Relaxed structures from a DFT study of these cases:
- an O vacancy with added F near the interface of Si4O5N2 on Si(001)
- an O vacancy near the interface of Si4O5N2 on Si(001)

They can include metastable forms and reference structures, such as a clean host or a free molecule. Learned potentials proposed many of the starting structures, and made any amorphous part.

A periodic cell (FH6N22O53Si154, charge +1), relaxed in HSE06:
236
Lattice="11.5491 0 0 0 11.5491 0 -0.5436 -0.5228 28.8671" pbc="T T T"
O 10.911 7.291 0.164
O 3.299 11.324 0.342
O 0.39 11.358 0.324
Si 10.299 11.423 0.519
Si 9.297 3.838 0.577
O 5.151 6.036 0.612
Si 4.939 11.255 0.633
Si 2.195 3.568 0.663
Si 4.572 7.544 0.677
Si 5.181 3.296 0.832
Si 9.47 7.451 1.003
Si 2.273 7.589 1.04
Si 1.843 11.356 1.135
Si 9.564 1.793 1.828
O 5.553 8.08 1.861
Si 1.796 5.527 2.042
Si 9.554 9.581 1.971
Si 5.479 1.465 2.138
Si 5.466 5.244 2.051
Si 1.841 1.834 2.241
Si 9.378 5.519 2.231
Si 5.531 9.671 2.299
Si 1.815 9.428 2.393
Si 7.58 1.725 3.267
Si 11.356 1.865 3.421
Si 7.39 5.607 3.424
Si 11.401 5.562 3.435
Si 7.617 9.657 3.395
Si 3.647 5.567 3.52
Si 11.335 9.459 3.525
Si 3.698 1.73 3.639
Si 3.687 9.574 3.75
Si 7.496 3.652 4.738
Si 7.497 7.614 4.707
Si 7.582 -0.06 4.822
Si 11.353 7.501 4.817
Si 11.361 11.454 4.789
Si 3.7 3.691 4.923
Si 11.377 3.708 4.867
Si 3.697 7.52 4.881
Si 3.641 11.456 5.061
Si 9.404 7.536 6.137
Si 9.475 -0.099 6.196
Si 1.746 3.689 6.239
Si 5.646 3.677 6.22
Si 9.412 3.705 6.165
Si 1.733 7.539 6.189
Si 5.641 7.561 6.186
Si 5.66 11.432 6.225
Si 1.665 -0.107 6.257
Si 9.416 5.635 7.54
Si 1.707 9.48 7.534
Si 9.443 9.483 7.507
Si 1.723 1.788 7.614
Si 5.628 1.773 7.596
Si 9.452 1.8 7.573
Si 1.744 5.635 7.578
Si 5.649 5.633 7.552
Si 5.618 9.487 7.551
Si 3.68 1.76 8.918
Si 7.537 1.768 8.947
Si 3.698 5.64 8.912
Si 7.533 5.638 8.948
Si 11.352 5.639 8.921
Si 3.648 9.503 8.865
Si 7.539 9.495 8.907
Si 11.356 9.492 8.898
Si 11.363 1.787 8.957
Si 3.66 7.604 10.247
Si -0.175 -0.155 10.305
Si 3.662 -0.162 10.277
Si 7.528 -0.156 10.314
Si -0.176 3.706 10.288
Si 3.686 3.686 10.255
Si 7.522 3.695 10.278
Si -0.176 7.594 10.265
Si 7.532 7.589 10.279
Si 1.771 3.665 11.624
Si 5.595 3.694 11.628
Si 9.441 3.655 11.615
Si 1.746 7.569 11.644
Si 9.465 7.618 11.624
Si 5.58 7.673 11.604
Si 1.764 -0.162 11.675
Si 5.569 -0.154 11.651
Si 9.458 -0.149 11.675
Si 9.479 5.627 12.837
Si 5.538 5.71 12.842
Si 1.75 5.596 12.948
Si 1.745 1.764 13.045
Si 5.572 1.762 13.004
Si 9.441 1.767 13.044
Si 1.803 9.471 13.065
Si 5.624 9.534 13.104
Si 9.447 9.503 13.071
Si 7.515 5.786 14.036
Si -0.209 5.442 14.245
Si 3.683 5.67 14.303
Si -0.187 1.709 14.422
Si 7.484 1.73 14.374
Si 3.678 1.804 14.409
Si -0.147 9.446 14.388
Si 3.711 9.486 14.507
Si 7.559 9.642 14.514
Si 7.333 3.867 15.274
Si -0.139 7.39 15.518
Si 7.545 7.559 15.579
Si 3.639 3.788 15.723
Si -0.193 -0.221 15.808
Si 3.729 -0.087 15.813
Si -0.289 3.606 15.816
Si 3.797 7.506 15.854
Si 7.619 0 16.055
Si 1.755 6.714 16.687
Si 9.054 3.87 16.753
Si 5.632 4.442 16.793
Si 9.485 7.081 16.788
Si 1.74 0.194 17.018
H 1.723 1.696 17.022
Si 1.71 4.251 17.023
Si 5.817 6.787 16.953
Si 5.573 -0.02 17.302
N 9.29 5.434 17.424
Si 9.672 -0.029 17.478
O 8.293 2.764 17.77
O 5.348 10.124 18.187
O 6.035 3.95 18.337
F 1.348 7.934 18.259
N 5.639 1.352 18.427
N 9.782 7.642 18.419
O 10.239 1.123 18.534
O 1.978 3.723 18.549
O 6.297 6.973 18.508
O 9.472 10.237 18.452
Si 6.895 2.598 18.604
Si 9.696 6.016 18.96
Si 1.842 -0.019 19.359
Si 9.378 8.948 19.423
O 11.135 5.461 19.458
O 3.391 8.684 19.502
Si 4.426 9.961 19.529
N 3.554 -0.092 19.607
Si 4.538 1.332 19.796
Si 1.817 8.438 19.777
N 1.039 1.505 19.946
Si 7.14 7.066 19.897
Si 10.859 1.338 20.036
Si 1.924 3.049 20.033
N 7.795 8.672 20.014
O 7.401 2.309 20.1
N 8.487 5.934 20.135
N 1.182 10.016 20.074
N 3.479 2.529 20.571
O 1.354 7.114 20.625
O 7.536 -0.305 20.818
Si 0.43 5.7 20.823
O 10.376 9.044 20.753
O 5.394 9.691 20.786
O 10.6 0.009 20.906
O 10.146 2.507 20.904
H 6.132 6.84 20.934
O 1.329 4.313 20.964
Si 6.997 9.741 21.073
Si 7.042 1.188 21.236
Si -0.121 10.217 21.204
N 5.361 1.168 21.338
Si 9.01 5.66 21.748
N 10.751 5.896 22.032
H 2.899 0.525 22.081
Si 3.877 1.616 22.08
O 8.636 4.164 22.222
Si 9.251 2.677 22.274
O 7.99 1.663 22.45
O 8.079 6.709 22.549
O 7.285 9.267 22.601
O 0.535 10.386 22.677
Si 7.206 7.819 23.328
O 5.622 7.431 23.374
O 3.953 2.047 23.645
O 10.162 2.443 23.573
Si 10.954 6.18 23.733
H 1.186 4.681 23.771
O 10.803 7.76 24.085
Si 1.005 10.903 24.178
N 0.848 5.465 24.312
O 3.223 8.093 24.344
O 2.507 -0.044 24.363
H 7.073 4.377 24.354
O 9.623 5.557 24.436
O 0.044 0.56 24.628
Si 4.701 7.515 24.704
Si 3.583 1.049 24.922
N 7.818 7.759 24.923
Si 10.477 1.671 24.957
N 0.879 9.494 25.129
N 7.104 4.963 25.174
Si 8.373 6.1 25.32
O 4.906 0.268 25.425
O 4.603 6.033 25.385
Si 10.907 8.765 25.363
O 9.784 9.916 25.46
O 9.205 0.92 25.614
Si 2.194 8.503 25.55
N 5.368 8.624 25.835
O 10.997 2.786 25.988
Si 1.34 5.549 25.97
Si 7.048 8.84 26.047
N 7.265 10.56 26.04
O 3.039 1.968 26.131
Si 5.734 5.152 26.179
O 1.798 7.077 26.209
Si 8.893 11.02 26.267
O 2.47 4.473 26.391
Si 5.918 -0.078 26.665
O 10.893 7.917 26.73
O 2.952 9.372 26.665
N 5.095 3.684 26.805
N 8.873 6.173 26.937
Si 3.401 3.3 27.019
N -0.003 5.256 27.011
Si 4.445 9.103 27.19
O 6.464 1.304 27.308
Si -0.405 3.619 27.36
O 6.301 6.037 27.426
Si 10.46 6.516 27.43
O 7.451 8.385 27.556
Si 6.067 2.757 27.94
Si 7.632 6.803 27.948
N 5.087 10.543 27.891
O 9.22 11.021 27.856
O 0.709 2.846 28.221
O 4.368 7.901 28.247
O 9.874 3.597 28.321
O 7.422 3.43 28.503
H 1.214 7.296 28.548
N 3.182 3.002 28.732

A periodic cell (FH6N22O53Si154, net moment 1 μB), relaxed in HSE06:
236
Lattice="11.5491 0 0 0 11.5491 0 -0.5436 -0.5228 28.8671" pbc="T T T"
O 10.909 7.293 0.159
O 0.389 11.35 0.324
O 3.3 11.321 0.348
Si 10.297 11.418 0.514
Si 2.193 3.561 0.648
Si 9.294 3.836 0.591
O 5.148 6.03 0.617
Si 4.941 11.249 0.636
Si 4.572 7.538 0.682
Si 5.182 3.291 0.83
Si 9.47 7.446 1
Si 2.272 7.583 1.043
Si 1.841 11.35 1.136
Si 9.563 1.786 1.831
O 5.552 8.073 1.866
Si 1.793 5.517 2.038
Si 9.552 9.576 1.97
Si 5.48 1.461 2.138
Si 5.463 5.235 2.054
Si 1.839 1.831 2.235
Si 9.37 5.519 2.238
Si 5.53 9.665 2.303
Si 1.815 9.423 2.396
Si 7.58 1.718 3.27
Si 11.357 1.858 3.421
Si 7.385 5.602 3.432
Si 11.399 5.553 3.435
Si 7.617 9.65 3.399
Si 3.644 5.557 3.521
Si 11.335 9.452 3.525
Si 3.696 1.724 3.637
Si 3.687 9.567 3.754
Si 7.496 3.644 4.743
Si 7.496 7.609 4.713
Si 7.583 -0.067 4.826
Si 11.354 7.492 4.818
Si 11.365 11.446 4.789
Si 3.701 3.681 4.926
Si 11.377 3.7 4.869
Si 3.697 7.511 4.883
Si 3.642 11.45 5.062
Si 9.406 7.526 6.139
Si 9.479 -0.109 6.196
Si 1.746 3.679 6.244
Si 5.646 3.666 6.226
Si 9.414 3.695 6.17
Si 1.734 7.53 6.191
Si 5.64 7.553 6.191
Si 5.66 11.425 6.229
Si 1.667 11.433 6.26
Si 9.42 5.626 7.544
Si 1.711 9.471 7.537
Si 9.448 9.473 7.508
Si 1.725 1.778 7.62
Si 5.631 1.763 7.606
Si 9.458 1.787 7.576
Si 1.747 5.626 7.582
Si 5.651 5.623 7.557
Si 5.619 9.479 7.556
Si 3.681 1.751 8.928
Si 3.701 5.631 8.918
Si 11.356 5.631 8.926
Si 3.65 9.493 8.871
Si 7.545 9.482 8.907
Si 11.36 9.481 8.903
Si 7.546 1.751 8.953
Si 11.367 1.777 8.965
Si 7.537 5.626 8.953
Si -0.17 -0.168 10.311
Si 3.662 -0.174 10.285
Si 7.535 -0.175 10.322
Si -0.169 3.698 10.293
Si 3.688 3.678 10.264
Si 7.535 3.678 10.278
Si -0.168 7.585 10.273
Si 3.664 7.595 10.254
Si 7.539 7.58 10.282
Si 1.772 3.668 11.637
Si 5.609 3.676 11.622
Si 9.45 3.651 11.622
Si 9.471 7.604 11.63
Si 5.588 7.656 11.605
Si 1.765 -0.176 11.687
Si 5.573 -0.177 11.656
Si 9.467 -0.17 11.687
Si 1.752 7.557 11.655
Si 5.555 5.687 12.833
Si 9.504 5.621 12.854
Si 5.574 1.743 12.999
Si 1.745 1.758 13.046
Si 9.451 1.756 13.041
Si 1.765 5.593 12.973
Si 1.806 9.456 13.082
Si 5.617 9.513 13.114
Si 9.462 9.48 13.089
Si 7.529 5.785 14.031
Si -0.193 5.466 14.28
Si 3.717 5.66 14.297
Si -0.185 1.707 14.428
Si 7.491 1.727 14.362
Si 3.68 1.791 14.404
Si -0.135 9.406 14.421
Si 3.71 9.447 14.53
Si 7.559 9.626 14.513
Si 7.34 3.864 15.262
Si -0.078 7.375 15.611
Si 7.543 7.55 15.588
Si 3.648 3.773 15.708
Si -0.188 -0.233 15.802
Si 3.711 -0.102 15.804
Si -0.27 3.608 15.817
Si 3.753 7.452 15.865
Si 7.622 -0.002 16.038
Si 9.064 3.87 16.736
Si 5.636 4.44 16.777
Si 9.496 7.093 16.788
Si 1.766 6.699 16.889
Si 5.792 6.788 16.939
Si 1.729 0.165 17.038
H 1.716 1.664 17.036
Si 1.731 4.279 17.003
Si 5.569 -0.009 17.267
N 9.264 5.439 17.407
Si 9.676 -0.036 17.469
O 8.297 2.762 17.753
O 5.352 10.126 18.134
O 6.042 3.949 18.324
N 5.642 1.352 18.408
N 9.783 7.63 18.436
O 9.471 10.231 18.444
O 10.236 1.127 18.516
O 1.996 3.684 18.515
O 6.272 6.965 18.502
Si 6.9 2.596 18.584
Si 9.669 5.998 18.949
Si 1.825 -0.036 19.385
O 3.316 8.732 19.381
Si 9.379 8.947 19.426
O 11.071 5.374 19.453
Si 4.407 9.958 19.454
N 3.553 -0.084 19.572
Si 4.535 1.332 19.774
N 1.03 1.511 19.945
Si 7.123 7.062 19.881
Si 10.852 1.364 20.017
Si 1.924 3.05 20.007
N 7.786 8.664 19.997
O 7.406 2.3 20.081
N 8.46 5.923 20.129
N 1.178 10.062 20.18
Si 2.056 8.563 20.416
O 1.29 7.098 20.455
N 3.476 2.526 20.561
O 5.373 9.676 20.718
O 7.52 -0.318 20.809
Si 0.42 5.702 20.762
O 10.333 9.089 20.78
O 10.547 0.055 20.901
O 10.143 2.542 20.882
O 1.335 4.324 20.93
H 6.123 6.85 20.931
Si 6.968 9.729 21.04
Si 7.04 1.181 21.216
Si -0.175 10.271 21.229
N 5.361 1.167 21.321
Si 9.01 5.66 21.733
F 2.668 8.645 21.867
N 10.756 5.906 22.011
H 2.9 0.512 22.069
Si 3.874 1.607 22.058
O 8.644 4.168 22.236
Si 9.254 2.677 22.257
O 7.992 1.662 22.428
O 8.08 6.702 22.553
O 7.237 9.254 22.576
O 0.402 10.444 22.74
Si 7.194 7.811 23.314
O 5.616 7.404 23.388
O 3.955 2.034 23.63
O 10.168 2.412 23.555
H 1.291 4.791 23.721
Si 10.962 6.188 23.709
O 10.802 7.769 24.073
Si 0.979 10.918 24.206
H 7.069 4.395 24.338
N 0.85 5.479 24.314
O 2.493 -0.043 24.359
O 9.641 5.566 24.436
O 3.222 8.069 24.397
O 0.06 0.584 24.728
Si 4.7 7.5 24.719
Si 3.577 1.045 24.907
N 7.817 7.761 24.912
Si 10.459 1.679 24.964
N 0.879 9.495 25.146
N 7.115 4.96 25.172
Si 8.382 6.104 25.307
O 4.894 0.26 25.427
O 4.608 6.017 25.4
Si 10.903 8.767 25.352
O 9.781 9.921 25.453
O 9.18 0.922 25.606
Si 2.188 8.503 25.578
N 5.37 8.614 25.845
O 10.929 2.816 25.996
Si 1.339 5.555 25.971
Si 7.049 8.834 26.041
N 7.26 10.554 26.039
O 3.041 1.972 26.117
Si 5.747 5.142 26.181
O 1.788 7.08 26.246
Si 8.887 11.02 26.259
O 2.471 4.477 26.392
Si 5.911 -0.086 26.661
O 10.879 7.921 26.722
O 2.95 9.374 26.69
N 5.102 3.676 26.805
N 8.873 6.169 26.93
Si 3.404 3.299 27.01
N -0.004 5.261 27.011
Si 4.448 9.097 27.196
O 6.459 1.294 27.307
Si -0.415 3.63 27.365
O 6.307 6.023 27.435
Si 10.457 6.52 27.423
O 7.457 8.379 27.551
Si 6.071 2.748 27.939
Si 7.636 6.798 27.943
N 5.091 10.537 27.896
O 9.22 11.022 27.85
O 0.714 2.842 28.198
O 4.375 7.894 28.254
O 9.895 3.623 28.368
O 7.435 3.411 28.492
H 1.209 7.293 28.555
N 3.185 2.995 28.724

A periodic cell (FH6N22O53Si154, charge -1), relaxed in HSE06:
236
Lattice="11.5491 0 0 0 11.5491 0 -0.5436 -0.5228 28.8671" pbc="T T T"
O 10.906 7.291 0.154
O 0.386 11.347 0.322
O 3.297 11.317 0.346
Si 10.294 11.416 0.513
Si 2.191 3.558 0.646
Si 9.293 3.833 0.588
O 5.143 6.026 0.613
Si 4.938 11.246 0.634
Si 4.568 7.535 0.678
Si 5.178 3.288 0.827
Si 9.468 7.444 0.998
Si 2.269 7.578 1.043
Si 1.839 11.346 1.135
Si 9.562 1.783 1.831
O 5.552 8.071 1.858
Si 1.793 5.512 2.039
Si 9.551 9.572 1.97
Si 5.478 1.458 2.135
Si 5.461 5.232 2.052
Si 1.837 1.828 2.233
Si 9.369 5.516 2.235
Si 5.529 9.661 2.301
Si 1.813 9.419 2.394
Si 7.578 1.714 3.27
Si 11.356 1.854 3.422
Si 11.398 5.548 3.436
Si 7.384 5.597 3.431
Si 7.615 9.646 3.399
Si 3.644 5.552 3.522
Si 11.334 9.447 3.525
Si 3.695 1.72 3.636
Si 3.685 9.561 3.751
Si 7.496 3.64 4.745
Si 7.496 7.604 4.714
Si 7.583 -0.071 4.826
Si 11.354 7.488 4.819
Si 11.365 11.441 4.789
Si 3.701 3.676 4.928
Si 11.377 3.695 4.87
Si 3.697 7.507 4.884
Si 3.641 11.445 5.06
Si 9.407 7.521 6.142
Si 1.747 3.674 6.246
Si 5.646 3.66 6.229
Si 9.414 3.689 6.173
Si 1.734 7.525 6.194
Si 5.64 7.548 6.194
Si 5.658 11.42 6.229
Si 9.481 11.435 6.197
Si 1.668 11.428 6.261
Si 9.421 5.62 7.547
Si 1.712 9.467 7.54
Si 9.45 9.469 7.512
Si 1.726 1.772 7.621
Si 5.632 1.755 7.608
Si 9.46 1.78 7.578
Si 1.748 5.621 7.585
Si 5.652 5.618 7.561
Si 5.62 9.475 7.559
Si 3.681 1.745 8.932
Si 3.701 5.627 8.923
Si 11.358 5.626 8.931
Si 3.651 9.488 8.876
Si 7.546 9.478 8.91
Si 11.362 9.476 8.908
Si 7.548 1.739 8.953
Si 11.369 1.771 8.969
Si 7.538 5.62 8.957
Si -0.167 -0.173 10.318
Si 3.663 -0.179 10.293
Si 7.538 -0.183 10.332
Si -0.166 3.692 10.297
Si 3.689 3.673 10.267
Si 7.538 3.665 10.275
Si -0.164 7.581 10.279
Si 3.664 7.591 10.26
Si 7.541 7.575 10.284
Si 9.45 3.645 11.621
Si 1.775 3.666 11.644
Si 5.615 3.669 11.618
Si 5.591 7.648 11.609
Si 9.472 7.598 11.633
Si 1.767 -0.184 11.699
Si 5.573 -0.185 11.667
Si 9.472 -0.178 11.698
Si 1.755 7.551 11.666
Si 5.553 5.675 12.831
Si 9.51 5.614 12.852
Si 5.571 1.742 13.004
Si 9.459 1.755 13.045
Si 1.769 5.587 12.985
Si 1.75 1.755 13.053
Si 1.807 9.451 13.097
Si 5.61 9.502 13.124
Si 9.474 9.47 13.1
Si 7.531 5.786 14.023
Si -0.196 5.48 14.283
Si 3.727 5.666 14.3
Si -0.178 1.719 14.439
Si 7.494 1.732 14.36
Si 3.682 1.804 14.42
Si -0.131 9.363 14.446
Si 7.561 9.612 14.511
Si 3.709 9.409 14.551
Si 7.343 3.869 15.263
Si 7.545 7.539 15.594
Si 3.625 3.793 15.722
Si 0.008 7.337 15.656
Si -0.179 -0.242 15.79
Si 3.716 -0.113 15.795
Si -0.237 3.63 15.825
Si 3.661 7.409 15.892
Si 7.628 -0.004 16.029
Si 9.084 3.873 16.72
Si 5.631 4.452 16.765
Si 9.53 7.096 16.762
Si 5.756 6.807 16.919
Si 1.736 0.169 17.026
H 1.725 1.667 17.029
Si 1.736 4.425 17.022
Si 1.739 6.865 17.21
Si 5.574 -0.005 17.262
N 9.274 5.44 17.396
Si 9.684 -0.035 17.455
O 8.306 2.767 17.742
O 5.373 10.142 18.151
O 6.05 3.961 18.316
N 5.647 1.364 18.397
N 9.772 7.633 18.425
O 9.471 10.238 18.439
O 10.238 1.128 18.51
O 1.99 3.689 18.498
O 6.264 6.976 18.486
Si 6.907 2.609 18.568
Si 9.664 6.004 18.935
Si 1.829 -0.035 19.369
O 3.351 8.741 19.405
Si 9.38 8.948 19.411
O 11.056 5.378 19.467
Si 4.421 9.973 19.466
N 3.558 -0.072 19.57
Si 4.536 1.346 19.757
N 1.034 1.513 19.936
Si 7.116 7.073 19.858
Si 10.859 1.364 20.006
Si 1.922 3.061 19.982
N 7.787 8.671 19.992
O 7.412 2.307 20.069
N 8.452 5.931 20.119
N 1.182 10.062 20.163
Si 2.06 8.553 20.395
N 3.475 2.537 20.549
O 1.286 7.098 20.541
O 5.385 9.703 20.737
O 7.534 -0.309 20.813
Si 0.417 5.701 20.765
O 10.331 9.091 20.77
O 10.556 0.058 20.897
O 10.145 2.539 20.879
O 1.327 4.319 20.93
H 6.126 6.865 20.92
Si 6.98 9.737 21.037
Si 7.041 1.19 21.202
Si -0.169 10.269 21.208
N 5.362 1.181 21.309
Si 9.003 5.658 21.716
F 2.668 8.679 21.854
Si 3.873 1.616 22.04
N 10.743 5.896 22.014
H 2.901 0.519 22.061
Si 9.251 2.678 22.245
O 8.638 4.168 22.23
O 7.986 1.669 22.423
O 8.078 6.688 22.564
O 7.252 9.254 22.576
O 0.4 10.439 22.73
Si 7.196 7.811 23.305
O 5.616 7.409 23.385
O 3.953 2.035 23.62
O 10.159 2.412 23.552
H 1.331 4.847 23.693
Si 10.952 6.182 23.703
O 10.788 7.764 24.071
Si 0.975 10.913 24.19
H 7.067 4.399 24.331
N 0.843 5.477 24.314
O 2.488 -0.045 24.355
O 3.218 8.064 24.394
O 9.644 5.558 24.453
O 0.055 0.578 24.721
Si 4.699 7.5 24.712
Si 3.574 1.046 24.892
N 7.812 7.759 24.91
Si 10.456 1.675 24.954
N 0.875 9.491 25.138
N 7.113 4.956 25.172
Si 8.378 6.104 25.304
Si 10.899 8.764 25.345
O 4.889 0.259 25.422
O 4.607 6.017 25.394
O 9.776 9.917 25.455
O 9.178 0.92 25.605
Si 2.183 8.5 25.572
N 5.365 8.614 25.842
O 10.929 2.807 25.993
Si 1.334 5.554 25.966
Si 7.045 8.832 26.037
N 7.256 10.553 26.037
O 3.04 1.972 26.108
Si 5.744 5.141 26.177
O 1.788 7.078 26.247
Si 8.884 11.018 26.257
O 2.468 4.478 26.391
Si 5.905 -0.087 26.655
O 10.877 7.919 26.718
O 2.945 9.373 26.685
N 5.099 3.675 26.802
N 8.866 6.17 26.93
Si 3.401 3.297 27.004
N -0.009 5.258 27.006
Si 4.441 9.095 27.192
O 6.453 1.292 27.304
Si -0.418 3.627 27.358
O 6.302 6.021 27.433
Si 10.452 6.518 27.418
O 7.449 8.379 27.55
O 9.216 11.02 27.85
Si 6.067 2.747 27.936
Si 7.63 6.798 27.942
N 5.085 10.535 27.892
O 0.71 2.842 28.196
O 4.367 7.892 28.249
O 9.89 3.619 28.36
O 7.432 3.406 28.49
H 1.206 7.286 28.554
N 3.182 2.99 28.719
